Relaxed surfaces of MgIn2N2 (R-3m)

Miller indices refer to the conventional cell with roughly a = 3.3 Å, c = 23.3 Å. A slab's termination, or an adsorbate's site, needn't be the most stable one. Unless it was free, the lattice is the bulk crystal's, which may come from another functional.

A (10-17) slab (12 In, 6 Mg and 12 N atoms), relaxed in r2SCAN:
30
Lattice="3.3053 0 0 -1.6527 10.1891 0 0 0 25.4681" pbc="T T F"
In -0.001 7.474 7.049
N 1.651 6.061 7.319
In 0.002 1.545 7.535
N 1.655 2.965 7.502
Mg -0.001 4.637 7.456
N 0.001 8.055 9.292
In 1.654 9.484 9.256
Mg 1.652 6.444 9.469
In 1.652 3.324 9.724
N -0.001 4.782 9.682
In 1.653 1.174 11.499
N 1.653 9.894 11.48
Mg 0 8.317 11.614
In 0 5.236 11.839
N 1.652 6.726 11.776
In 0 3.076 13.629
N 1.653 1.587 13.693
Mg 1.652 10.184 13.854
In 1.652 7.139 13.969
N 0 8.607 13.988
In 1.653 4.988 15.744
N 0.001 3.53 15.786
Mg 1.653 1.869 15.999
N -0.001 0.258 16.176
In -0.001 9.017 16.213
In -0.002 6.768 17.934
Mg 0.001 3.676 18.013
N 1.65 5.348 17.966
N 1.654 2.252 18.149
In 0.001 0.839 18.419

A (2 0 -2 17) slab (22 In, 11 Mg and 22 N atoms), relaxed in r2SCAN:
55
Lattice="3.3053 0 0 -1.6527 22.3593 0 0 0 25.1074" pbc="T T F"
In 0 6.843 7.257
N 1.653 5.456 7.494
Mg 0 4.018 7.761
N 1.653 2.374 7.951
In 0 19.024 8.029
In 0 0.951 8.121
N 1.653 17.639 8.425
Mg 0 16.231 8.693
N 1.653 14.568 8.909
In 1.653 8.995 9.012
In 0 13.154 9.101
N 0 7.504 9.402
Mg 1.653 6.013 9.674
N 0 4.354 9.974
In 1.653 2.912 10.141
In 1.653 21.227 10.066
N 0 19.805 10.218
Mg 1.653 18.225 10.53
N 0 16.613 10.906
In 0 11.072 11.044
In 1.653 15.165 11.079
N 1.653 9.643 11.215
Mg 0 8.054 11.533
N 1.653 6.479 11.935
In 1.653 0.936 12.091
In 0 5.024 12.088
N 1.653 21.835 12.249
Mg 0 20.283 12.554
N 1.653 18.731 12.858
In 1.653 13.182 13.019
In 0 17.27 13.016
N 0 11.727 13.173
Mg 1.653 10.152 13.574
N 0 8.563 13.893
In 0 3.041 14.028
In 1.653 7.134 14.064
N 1.653 1.593 14.202
Mg 1.653 22.34 14.578
N 0 20.76 14.89
In 0 15.294 14.967
In 1.653 19.338 15.041
N 1.653 13.852 15.133
Mg 0 12.193 15.433
N 1.653 10.702 15.706
In 1.653 5.052 16.006
In 0 9.211 16.095
N 0 3.638 16.198
Mg 1.653 1.975 16.414
N 0 0.567 16.682
In 1.653 17.255 16.986
In 0 21.541 17.078
N 0 15.832 17.157
Mg 1.653 14.188 17.346
N 0 12.75 17.613
In 1.653 11.363 17.85

A (1 0 -1 10) slab (12 In, 6 Mg and 12 N atoms), relaxed in r2SCAN:
30
Lattice="3.3053 0 0 0 12.2576 0 0 0 24.7308" pbc="T T F"
In 0 6.235 7.24
N 1.653 4.872 7.593
Mg 0 3.457 7.975
N 1.653 1.829 8.306
In 0 0.426 8.604
In 1.653 8.545 8.825
N 0 7.083 9.317
Mg 1.653 5.615 9.714
N 0 3.987 10.148
In 1.653 2.564 10.435
In 0 10.764 10.718
N 1.653 9.349 10.979
Mg 0 7.792 11.408
N 1.653 6.263 11.931
In 0 4.823 12.202
In 1.653 0.75 12.529
N 0 11.567 12.8
Mg 1.653 10.038 13.323
N 0 8.481 13.752
In 1.653 7.066 14.013
In 0 3.009 14.296
N 1.653 1.586 14.583
Mg 0 12.216 15.016
N 1.653 10.748 15.414
In 0 9.285 15.905
In 1.653 5.147 16.127
N 0 3.744 16.425
Mg 1.653 2.116 16.756
N 0 0.701 17.138
In 1.653 11.596 17.491

A (1 0 -1 22) slab (22 In, 11 Mg and 22 N atoms), relaxed in r2SCAN with the first 25 atoms held:
55
Lattice="3.3053 0 0 0 22.3575 0 0 0 27.4641" pbc="T T F"
In 1.653 0.912 11.428
N 1.653 4.887 11.672
Mg 1.653 8.919 11.762
N 1.653 12.951 11.852
In 1.653 16.927 12.096
In 0 3.599 12.413
N 0 7.575 12.657
Mg 0 11.607 12.747
N 0 15.639 12.837
In 0 19.615 13.081
In 1.653 6.287 13.398
N 1.653 10.262 13.642
Mg 1.653 14.295 13.732
N 1.653 18.327 13.822
In 1.653 22.302 14.066
In 0 8.975 14.383
N 0 12.95 14.627
Mg 0 16.982 14.717
N 0 21.014 14.807
In 0 2.632 15.051
In 1.653 11.662 15.368
N 1.653 15.638 15.613
Mg 1.653 19.67 15.702
N 1.653 1.344 15.792
In 1.653 5.32 16.036
In 0 3.451 7.255
N 1.653 2.272 8.03
In 1.653 6.207 8.109
Mg 0 1.027 8.828
N 0 4.937 8.933
In 0 8.957 9.135
N 1.653 21.908 9.657
Mg 1.653 3.627 9.811
N 1.653 7.625 9.854
In 1.653 11.527 10.128
In 0 20.661 10.39
N 0 2.185 10.714
Mg 0 6.258 10.748
N 0 10.263 10.965
In 0 14.251 11.079
In 0 14.339 16.386
N 0 18.326 16.5
Mg 0 22.331 16.716
N 0 4.047 16.75
In 0 7.928 17.075
In 1.653 17.062 17.336
N 1.653 20.965 17.61
Mg 1.653 2.605 17.653
N 1.653 6.681 17.807
In 0 19.632 18.329
N 0 1.294 18.531
Mg 0 5.204 18.636
In 1.653 0.024 19.355
N 1.653 3.96 19.434
In 0 2.78 20.209

A (1 0 -1 16) slab (16 In, 8 Mg and 16 N atoms), relaxed in r2SCAN with the first 18 atoms held:
40
Lattice="3.3053 0 0 0 17.0961 0 0 0 26.0024" pbc="T T F"
In 1.653 12.231 11.035
In 1.653 1.512 11.102
Mg 0 6.871 11.069
N 0 10.866 11.623
N 1.653 5.433 11.803
In 0 14.787 12.323
In 0 4.068 12.391
Mg 1.653 9.428 12.357
N 1.653 13.422 12.911
N 0 7.989 13.091
In 1.653 0.247 13.612
Mg 0 11.984 13.645
In 1.653 6.624 13.679
N 0 15.979 14.199
N 1.653 10.545 14.38
In 0 2.803 14.9
Mg 1.653 14.54 14.934
In 0 9.18 14.967
In 0 4.494 7.206
N 1.653 3.243 7.889
Mg 0 1.927 8.53
In 1.653 7.219 8.462
N 0 5.824 9.028
N 1.653 0.361 9.188
In 0 9.643 9.745
Mg 1.653 4.383 9.779
In 0 16.139 9.776
N 1.653 8.3 10.442
N 0 2.866 10.543
N 1.653 1.449 15.46
N 0 13.111 15.56
In 1.653 5.272 16.226
Mg 0 17.028 16.224
In 1.653 11.768 16.257
N 0 3.954 16.814
N 1.653 15.587 16.974
Mg 1.653 2.388 17.473
In 0 14.192 17.54
N 0 1.072 18.113
In 1.653 16.917 18.796

A (1 0 -1 19) slab (20 In, 10 Mg and 20 N atoms), relaxed in r2SCAN with the first 22 atoms held:
50
Lattice="3.3053 0 0 -1.6527 19.6945 0 0 0 27.4104" pbc="T T F"
In 1.653 1.174 11.293
In 0 14.5 11.643
N 1.653 5.132 11.736
Mg 1.653 9.155 12.028
N 1.653 13.177 12.319
In 0 3.809 12.412
In 1.653 17.135 12.762
N 0 7.767 12.855
Mg 0 11.79 13.146
N 0 15.812 13.437
In 1.653 6.444 13.53
In 1.653 0.076 13.88
N 1.653 10.402 13.973
Mg 1.653 14.425 14.264
In 0 9.079 14.649
N 1.653 18.447 14.556
In 0 2.711 14.999
N 0 13.037 15.091
Mg 0 17.06 15.383
N 1.653 1.388 15.674
In 1.653 11.714 15.767
In 1.653 5.346 16.117
In -0.001 3.923 7.252
N 1.652 2.706 7.971
In 1.652 6.637 8.245
Mg -0.001 1.424 8.702
N 0 5.324 9.002
In 0 9.325 9.407
N 0.001 19.598 9.456
Mg 1.652 3.972 9.813
N 1.653 7.959 10.064
In 1.653 18.318 10.128
In 1.653 11.835 10.524
N 0 2.481 10.646
Mg 0 6.548 10.882
N 0 10.538 11.305
N 1.653 15.676 16.105
Mg 1.653 19.666 16.528
N 0 4.038 16.764
In 0 14.379 16.886
In -0.001 7.896 17.283
N 0 18.255 17.347
Mg 1.654 2.548 17.597
N 1.652 6.616 17.955
In 1.653 16.889 18.004
N 0 1.196 18.408
Mg 0.001 5.095 18.709
In 0 19.578 19.166
N 1.654 3.814 19.439
In 0.001 2.597 20.158
